Relaxed surfaces of LiFe2Rh3O8 (R-3m)

Miller indices refer to the conventional cell with roughly a = 6.0 Å, c = 14.6 Å. A slab's termination, or an adsorbate's site, needn't be the most stable one. Unless it was free, the lattice is the bulk crystal's, which may come from another functional.

A (0001) slab (12 Fe, 6 Li, 48 O and 18 Rh atoms), relaxed in r2SCAN+U:
84
Lattice="6.0307 0 0 0 10.4456 0 0 0 28.4999" pbc="T T F"
Li 0 0.022 7.368
Fe 3.015 1.754 8.158
Fe 0 6.966 8.194
O 1.389 0.801 8.342
O 4.642 0.801 8.342
O 0 8.816 8.331
O 0 3.487 8.512
O 3.015 3.609 8.46
O 1.566 6.063 8.47
O 4.465 6.063 8.47
O 3.015 8.702 8.505
Rh 0 1.754 9.507
Rh 1.508 4.352 9.507
Rh 4.522 4.352 9.507
Rh 3.015 6.973 9.508
Rh 1.518 9.573 9.503
Rh 4.512 9.573 9.503
O 1.447 2.656 10.631
O 4.584 2.656 10.631
O 0 5.161 10.632
O 3.015 5.231 10.633
O 1.549 7.858 10.617
O 4.481 7.858 10.617
O 0 10.444 10.616
O 3.015 10.371 10.622
Fe 3.015 1.745 11.179
Fe 0 6.956 11.234
Li 0 3.479 11.883
Li 3.015 8.706 11.887
Fe 3.015 5.226 12.582
Fe 0 10.443 12.569
O 0 1.81 13.134
O 1.445 4.318 13.14
O 4.586 4.318 13.14
O 3.015 7.039 13.147
O 1.569 9.538 13.143
O 4.462 9.538 13.143
O 3.015 1.736 13.166
O 0 6.968 13.192
Rh 3.015 0 14.25
Rh 1.509 2.607 14.24
Rh 4.522 2.607 14.24
Rh 0 5.223 14.25
Rh 1.509 7.838 14.259
Rh 4.522 7.838 14.259
O 0 3.477 15.308
O 3.015 8.709 15.334
O 1.569 0.907 15.357
O 4.462 0.907 15.357
O 3.015 3.406 15.353
O 1.445 6.128 15.359
O 4.586 6.128 15.359
O 0 8.635 15.365
Fe 0 0.002 15.93
Fe 3.015 5.219 15.918
Li 3.015 1.739 16.612
Li 0 6.966 16.617
Fe 0 3.489 17.266
Fe 3.015 8.7 17.321
O 0 0.001 17.884
O 3.015 0.074 17.878
O 1.549 2.587 17.883
O 4.481 2.587 17.883
O 3.015 5.214 17.867
O 0 5.284 17.868
O 1.447 7.789 17.869
O 4.584 7.789 17.869
Rh 1.518 0.872 18.997
Rh 4.512 0.872 18.997
Rh 3.015 3.472 18.991
Rh 1.508 6.093 18.992
Rh 4.522 6.093 18.992
Rh 0 8.691 18.993
O 3.015 1.743 19.995
O 1.566 4.382 20.03
O 4.465 4.382 20.03
O 3.015 6.836 20.04
O 0 6.958 19.987
O 0 1.629 20.169
O 1.389 9.644 20.157
O 4.642 9.644 20.157
Fe 0 3.479 20.305
Fe 3.015 8.691 20.341
Li 0 10.423 21.132

A (0001) slab (6 Fe, 3 Li, 24 O and 9 Rh atoms, net moment 1 μB), relaxed in r2SCAN+U with the first 14 atoms held:
42
Lattice="6.0307 0 0 -3.0154 5.2228 0 0 0 27.7944" pbc="T T F"
Li 0 3.482 11.89
Fe 0 0 12.595
O 0 1.811 13.142
O -1.447 4.317 13.142
O 1.447 4.317 13.142
O 3.015 1.741 13.173
Rh 3.015 0 14.25
Rh -1.508 2.611 14.25
Rh 1.508 2.611 14.25
O 0 3.482 15.327
O 1.568 0.905 15.358
O 4.463 0.905 15.358
O 3.015 3.412 15.358
Fe 0 0 15.904
Li 0 0 7.386
Fe 3.015 1.741 8.181
O 1.383 0.799 8.354
O 4.647 0.799 8.354
O 3.015 3.625 8.354
O 0 3.482 8.536
Rh 0 1.747 9.522
Rh -1.502 4.349 9.522
Rh 1.502 4.349 9.522
O 0 0 10.638
O -1.448 2.646 10.638
O 1.448 2.646 10.638
O 0 5.154 10.638
Fe 3.015 1.741 11.192
Li 3.015 1.741 16.618
Fe 0 3.482 17.293
O 0 0 17.862
O 3.015 0.06 17.875
O 1.56 2.581 17.875
O 4.471 2.581 17.875
Rh 1.51 0.872 18.988
Rh 4.521 0.872 18.988
Rh 3.015 3.479 18.988
O 0 1.674 20.048
O 3.015 1.741 19.956
O -1.566 4.386 20.048
O 1.566 4.386 20.048
Fe 0 3.482 20.374
